Relaxed point defects in HfFe3 (P63/mmc)

Each is one defect in a periodic cell, named by the atoms that it adds and removes. Nearby atoms may have rearranged, and its site needn't be the most stable one. Unless it was free, the lattice is the bulk crystal's, which may come from another functional.

Cu in place of one Hf atom (CuFe72Hf23, net moment 149.1 μB), relaxed in r2SCAN:
96
Lattice="-9.8629 0 0 4.9315 -8.5415 0 0 0 15.9257" pbc="T T T"
Fe -4.929 -8.537 -0.001
Fe 0.003 -8.54 0.009
Fe -7.392 -4.271 -0.001
Fe -2.466 -4.271 -0.001
Cu -4.929 -5.693 0.499
Hf 0.003 -5.698 0.588
Hf -7.39 -1.419 0.588
Hf -2.468 -1.419 0.588
Fe -3.703 -7.81 1.973
Fe -1.247 -7.819 1.987
Fe 1.252 -7.819 1.987
Fe 3.708 -7.81 1.973
Fe -2.483 -5.696 1.973
Fe 2.488 -5.696 1.973
Fe -6.149 -3.573 1.973
Fe -3.709 -3.573 1.973
Fe -1.231 -3.558 1.982
Fe 1.236 -3.558 1.982
Fe -4.929 -1.441 1.987
Fe 0.003 -1.421 1.982
Fe -4.929 -8.537 3.972
Fe 0.003 -8.54 3.973
Fe -2.471 -7.112 3.974
Fe 2.477 -7.112 3.974
Hf -4.929 -5.693 3.954
Hf 0.003 -5.693 3.978
Fe -7.392 -4.271 3.972
Fe -2.465 -4.271 3.972
Fe -4.929 -2.855 3.974
Fe 0.003 -2.846 3.973
Hf -7.395 -1.422 3.978
Hf -2.463 -1.422 3.978
Fe -3.689 -7.824 5.974
Fe -1.236 -7.825 5.975
Fe 1.241 -7.825 5.975
Fe 3.694 -7.824 5.974
Fe -2.463 -5.701 5.974
Fe 2.468 -5.701 5.974
Fe -6.155 -3.553 5.974
Fe -3.703 -3.553 5.974
Fe -1.223 -3.554 5.974
Fe 1.229 -3.554 5.974
Fe -4.929 -1.429 5.975
Fe 0.003 -1.43 5.974
Hf -4.929 -5.693 7.366
Hf 0.003 -5.693 7.376
Hf -7.395 -1.422 7.376
Hf -2.463 -1.422 7.376
Fe -4.929 -8.54 7.961
Fe 0.003 -8.54 7.965
Fe -7.395 -4.269 7.961
Fe -2.463 -4.269 7.961
Hf -2.465 -7.116 8.554
Hf 2.47 -7.116 8.554
Hf -4.929 -2.847 8.554
Hf 0.003 -2.846 8.554
Fe -4.929 -7.109 9.95
Fe -6.156 -4.985 9.95
Fe -3.702 -4.985 9.95
Fe 0.003 -7.11 9.956
Fe -1.224 -4.986 9.953
Fe 1.229 -4.986 9.953
Fe -7.394 -2.838 9.953
Fe -2.464 -2.838 9.953
Fe -8.62 -0.714 9.953
Fe -6.168 -0.714 9.956
Fe -3.69 -0.714 9.956
Fe -1.237 -0.714 9.953
Fe -4.929 -5.693 11.95
Hf 0.003 -2.846 11.948
Fe -4.929 -8.54 11.952
Fe 0.003 -8.54 11.96
Hf -2.461 -7.118 11.958
Hf 2.465 -7.118 11.958
Fe 0.003 -5.695 11.952
Fe -7.394 -4.269 11.952
Fe -2.463 -4.27 11.952
Hf -4.929 -2.843 11.958
Fe -7.393 -1.421 11.952
Fe -2.465 -1.421 11.952
Fe -4.929 -7.109 13.931
Fe -6.155 -4.985 13.931
Fe -3.703 -4.985 13.931
Fe -1.226 -4.991 13.949
Fe 1.231 -4.991 13.949
Fe -7.389 -2.837 13.949
Fe -2.469 -2.837 13.949
Fe -8.617 -0.71 13.949
Fe -1.241 -0.71 13.949
Fe 0.003 -7.11 13.961
Fe -6.167 -0.714 13.961
Fe -3.69 -0.714 13.961
Hf 0.003 -2.846 15.347
Hf -2.53 -7.078 15.38
Hf 2.535 -7.078 15.38
Hf -4.929 -2.922 15.38

Cu in place of one Fe atom (CuFe71Hf24, net moment 145.4 μB), relaxed in r2SCAN:
96
Lattice="-9.8629 0 0 4.9315 -8.5415 0 0 0 15.9257" pbc="T T T"
Fe 0.003 -8.539 0.001
Fe -7.395 -4.27 0.001
Fe -2.463 -4.27 0.001
Hf -4.929 -5.692 0.587
Hf 0.002 -5.693 0.588
Hf -7.394 -1.423 0.587
Hf -2.464 -1.423 0.587
Fe -3.691 -7.825 1.964
Fe -1.244 -7.824 1.983
Fe 1.249 -7.825 1.984
Fe 3.696 -7.825 1.965
Fe -2.467 -5.707 1.983
Fe 2.472 -5.707 1.984
Fe -6.158 -3.556 1.99
Fe -3.7 -3.556 1.99
Fe -1.22 -3.547 1.983
Fe 1.225 -3.547 1.984
Fe -4.929 -1.426 1.99
Fe 0.003 -1.428 1.965
Cu -4.929 -8.54 3.983
Fe 0.003 -8.536 3.982
Fe -2.465 -7.117 3.982
Fe 2.472 -7.119 3.982
Hf -4.929 -5.674 3.982
Hf 0.002 -5.693 3.983
Fe -2.459 -4.271 3.982
Fe 2.464 -4.272 3.982
Fe -4.929 -2.846 3.982
Fe 0.002 -2.842 3.982
Hf -7.378 -1.432 3.982
Hf -2.48 -1.432 3.982
Fe -3.691 -7.825 6.001
Fe -1.244 -7.824 5.981
Fe 1.249 -7.824 5.981
Fe 3.696 -7.825 6.001
Fe -2.466 -5.707 5.981
Fe 2.472 -5.707 5.981
Fe -6.158 -3.555 5.975
Fe -3.7 -3.556 5.975
Fe -1.22 -3.548 5.981
Fe 1.225 -3.547 5.981
Fe -4.929 -1.426 5.975
Fe 0.003 -1.428 6.001
Hf -4.929 -5.692 7.378
Hf 0.003 -5.693 7.377
Hf -7.394 -1.423 7.378
Hf -2.464 -1.423 7.378
Fe -4.929 -8.54 7.968
Fe 0.003 -8.539 7.964
Fe -7.395 -4.27 7.964
Fe -2.462 -4.27 7.964
Hf -2.463 -7.116 8.556
Hf 2.468 -7.116 8.556
Hf -4.929 -2.846 8.551
Hf 0.003 -2.846 8.556
Fe -6.155 -4.985 9.95
Fe -3.703 -4.985 9.95
Fe -7.395 -2.838 9.95
Fe -2.463 -2.838 9.95
Fe -6.168 -0.714 9.95
Fe -3.689 -0.714 9.95
Fe -4.929 -7.108 9.955
Fe 0.003 -7.109 9.95
Fe -1.223 -4.985 9.95
Fe 1.229 -4.985 9.95
Fe -8.62 -0.715 9.955
Fe -1.238 -0.715 9.955
Fe -4.929 -8.54 11.945
Hf -2.463 -7.116 11.945
Hf 2.468 -7.116 11.945
Fe -4.929 -5.69 11.945
Fe 0.003 -5.693 11.945
Fe -7.393 -4.269 11.945
Fe -2.464 -4.269 11.945
Hf -4.929 -2.846 11.945
Hf 0.003 -2.846 11.945
Fe -7.392 -1.424 11.945
Fe -2.465 -1.423 11.945
Fe -4.929 0 11.945
Fe -4.929 -7.108 13.936
Fe 0.003 -7.109 13.94
Fe -6.155 -4.985 13.941
Fe -3.703 -4.985 13.94
Fe -1.223 -4.985 13.94
Fe 1.229 -4.985 13.94
Fe -7.395 -2.838 13.941
Fe -2.463 -2.838 13.941
Fe -8.62 -0.715 13.936
Fe -6.168 -0.714 13.94
Fe -3.689 -0.714 13.941
Fe -1.238 -0.715 13.936
Hf -2.463 -7.116 15.334
Hf 2.468 -7.116 15.335
Hf -4.929 -2.846 15.339
Hf 0.003 -2.846 15.335
Fe -4.929 -8.54 15.922
